Relaxed surfaces of CsRh3O6 (Cmcm)

Miller indices refer to the conventional cell with roughly a = 9.2 Å, b = 5.3 Å, c = 13.8 Å. A slab's termination, or an adsorbate's site, needn't be the most stable one. Unless it was free, the lattice is the bulk crystal's, which may come from another functional.

A (001) slab with O added as an adsorbate (4 Cs, 25 O and 12 Rh atoms), relaxed in RPBE with the first 33 atoms held:
41
Lattice="5.3974 0 0 -0.0048 9.3513 0 0 0 30.8197" pbc="T T F"
Cs 1.803 6.246 7.325
O 0.885 1.558 9.585
O 3.589 3.125 9.604
O 0.9 4.685 9.569
O 3.606 6.235 9.577
O 0.9 7.785 9.583
O 3.587 9.34 9.596
Rh 5.393 0.005 10.531
Rh 2.685 1.555 10.519
Rh 5.394 3.115 10.527
Rh 2.698 4.67 10.564
Rh -0.001 6.232 10.575
Rh 2.702 7.799 10.568
O 1.794 0.008 11.515
O 4.492 1.562 11.49
O 1.792 3.107 11.511
O 4.498 4.666 11.52
O 1.796 6.233 11.523
O 4.501 7.8 11.523
Cs 3.597 3.105 14.151
Cs 0.896 7.781 14.169
O 4.497 1.557 16.796
O 1.805 3.125 16.797
O 4.49 4.683 16.804
O 1.79 6.238 16.83
O 4.489 7.782 16.809
O 1.797 9.342 16.8
Rh 2.7 1.556 17.745
Rh 0.006 3.123 17.751
Rh 2.692 4.681 17.788
Rh 5.381 6.23 17.801
Rh 2.693 7.791 17.793
Rh -0.003 9.345 17.756
O 0.906 1.525 18.715
O 3.584 3.09 18.707
O 3.597 6.237 18.708
O 0.874 7.819 18.709
O 3.601 0.007 18.757
O 1.145 5.122 19.127
O 0.493 3.969 19.546
Cs 4.469 1.609 21.038

A (001) slab with O added as an adsorbate (4 Cs, 25 O and 12 Rh atoms), relaxed in RPBE with the first 33 atoms held:
41
Lattice="5.3974 0 0 -0.0048 9.3513 0 0 0 30.8197" pbc="T T F"
Cs 1.803 6.246 7.325
O 0.885 1.558 9.585
O 3.589 3.125 9.604
O 0.9 4.685 9.569
O 3.606 6.235 9.577
O 0.9 7.785 9.583
O 3.587 9.34 9.596
Rh 5.393 0.005 10.531
Rh 2.685 1.555 10.519
Rh 5.394 3.115 10.527
Rh 2.698 4.67 10.564
Rh -0.001 6.232 10.575
Rh 2.702 7.799 10.568
O 1.794 0.008 11.515
O 4.492 1.562 11.49
O 1.792 3.107 11.511
O 4.498 4.666 11.52
O 1.796 6.233 11.523
O 4.501 7.8 11.523
Cs 3.597 3.105 14.151
Cs 0.896 7.781 14.169
O 4.497 1.557 16.796
O 1.805 3.125 16.797
O 4.49 4.683 16.804
O 1.79 6.238 16.83
O 4.489 7.782 16.809
O 1.797 9.342 16.8
Rh 2.7 1.556 17.745
Rh 0.006 3.123 17.751
Rh 2.692 4.681 17.788
Rh 5.381 6.23 17.801
Rh 2.693 7.791 17.793
Rh -0.003 9.345 17.756
O 0.899 1.559 18.743
O 3.625 3.087 18.687
O 3.608 6.259 18.692
O 0.879 7.803 18.732
O 3.602 0.011 18.751
O 0.374 4.657 19.122
O 1.693 4.652 19.565
Cs 4.472 1.644 21.024

A (001) slab with O added as an adsorbate (4 Cs, 25 O and 12 Rh atoms), relaxed in RPBE with the first 33 atoms held:
41
Lattice="5.3974 0 0 -0.0048 9.3513 0 0 0 30.8197" pbc="T T F"
Cs 1.803 6.246 7.325
O 0.885 1.558 9.585
O 3.589 3.125 9.604
O 0.9 4.685 9.569
O 3.606 6.235 9.577
O 0.9 7.785 9.583
O 3.587 9.34 9.596
Rh 5.393 0.005 10.531
Rh 2.685 1.555 10.519
Rh 5.394 3.115 10.527
Rh 2.698 4.67 10.564
Rh -0.001 6.232 10.575
Rh 2.702 7.799 10.568
O 1.794 0.008 11.515
O 4.492 1.562 11.49
O 1.792 3.107 11.511
O 4.498 4.666 11.52
O 1.796 6.233 11.523
O 4.501 7.8 11.523
Cs 3.597 3.105 14.151
Cs 0.896 7.781 14.169
O 4.497 1.557 16.796
O 1.805 3.125 16.797
O 4.49 4.683 16.804
O 1.79 6.238 16.83
O 4.489 7.782 16.809
O 1.797 9.342 16.8
Rh 2.7 1.556 17.745
Rh 0.006 3.123 17.751
Rh 2.692 4.681 17.788
Rh 5.381 6.23 17.801
Rh 2.693 7.791 17.793
Rh -0.003 9.345 17.756
O 3.606 0.008 18.722
O 3.606 3.11 18.708
O 0.886 4.669 18.699
O 3.581 6.233 18.736
O 0.883 7.798 18.694
O 0.91 1.559 18.819
O 0.914 1.561 20.227
Cs 3.611 1.567 21.359

A (001) slab with Cl added as an adsorbate (1 Cl, 4 Cs, 24 O and 12 Rh atoms), relaxed in RPBE with the first 33 atoms held:
41
Lattice="5.3974 0 0 -0.0048 9.3513 0 0 0 30.8197" pbc="T T F"
Cs 1.803 6.246 7.325
O 0.885 1.558 9.585
O 3.589 3.125 9.604
O 0.9 4.685 9.569
O 3.606 6.235 9.577
O 0.9 7.785 9.583
O 3.587 9.34 9.596
Rh 5.393 0.005 10.531
Rh 2.685 1.555 10.519
Rh 5.394 3.115 10.527
Rh 2.698 4.67 10.564
Rh -0.001 6.232 10.575
Rh 2.702 7.799 10.568
O 1.794 0.008 11.515
O 4.492 1.562 11.49
O 1.792 3.107 11.511
O 4.498 4.666 11.52
O 1.796 6.233 11.523
O 4.501 7.8 11.523
Cs 3.597 3.105 14.151
Cs 0.896 7.781 14.169
O 4.497 1.557 16.796
O 1.805 3.125 16.797
O 4.49 4.683 16.804
O 1.79 6.238 16.83
O 4.489 7.782 16.809
O 1.797 9.342 16.8
Rh 2.7 1.556 17.745
Rh 0.006 3.123 17.751
Rh 2.692 4.681 17.788
Rh 5.381 6.23 17.801
Rh 2.693 7.791 17.793
Rh -0.003 9.345 17.756
O 3.603 0.012 18.704
O 0.901 1.559 18.684
O 3.603 3.107 18.69
O 0.892 4.667 18.701
O 3.584 6.234 18.717
O 0.889 7.799 18.694
Cs 4.458 1.574 21.881
Cl 1.759 1.45 23.67

A (001) slab (4 Cs, 24 O and 12 Rh atoms), relaxed in RPBE with the first 33 atoms held:
40
Lattice="5.3974 0 0 -0.0048 9.3513 0 0 0 30.8197" pbc="T T F"
Cs 1.803 6.246 7.325
O 0.885 1.558 9.585
O 3.589 3.125 9.604
O 0.9 4.685 9.569
O 3.606 6.235 9.577
O 0.9 7.785 9.583
O 3.587 9.34 9.596
Rh 5.393 0.005 10.531
Rh 2.685 1.555 10.519
Rh 5.394 3.115 10.527
Rh 2.698 4.67 10.564
Rh -0.001 6.232 10.575
Rh 2.702 7.799 10.568
O 1.794 0.008 11.515
O 4.492 1.562 11.49
O 1.792 3.107 11.511
O 4.498 4.666 11.52
O 1.796 6.233 11.523
O 4.501 7.8 11.523
Cs 3.597 3.105 14.151
Cs 0.896 7.781 14.169
O 4.497 1.557 16.796
O 1.805 3.125 16.797
O 4.49 4.683 16.804
O 1.79 6.238 16.83
O 4.489 7.782 16.809
O 1.797 9.342 16.8
Rh 2.7 1.556 17.745
Rh 0.006 3.123 17.751
Rh 2.692 4.681 17.788
Rh 5.381 6.23 17.801
Rh 2.693 7.791 17.793
Rh -0.003 9.345 17.756
O 0.909 1.559 18.741
O 3.601 3.11 18.736
O 0.891 4.665 18.722
O 3.581 6.234 18.735
O 0.888 7.801 18.715
O 3.601 0.009 18.75
Cs 4.512 1.571 20.992
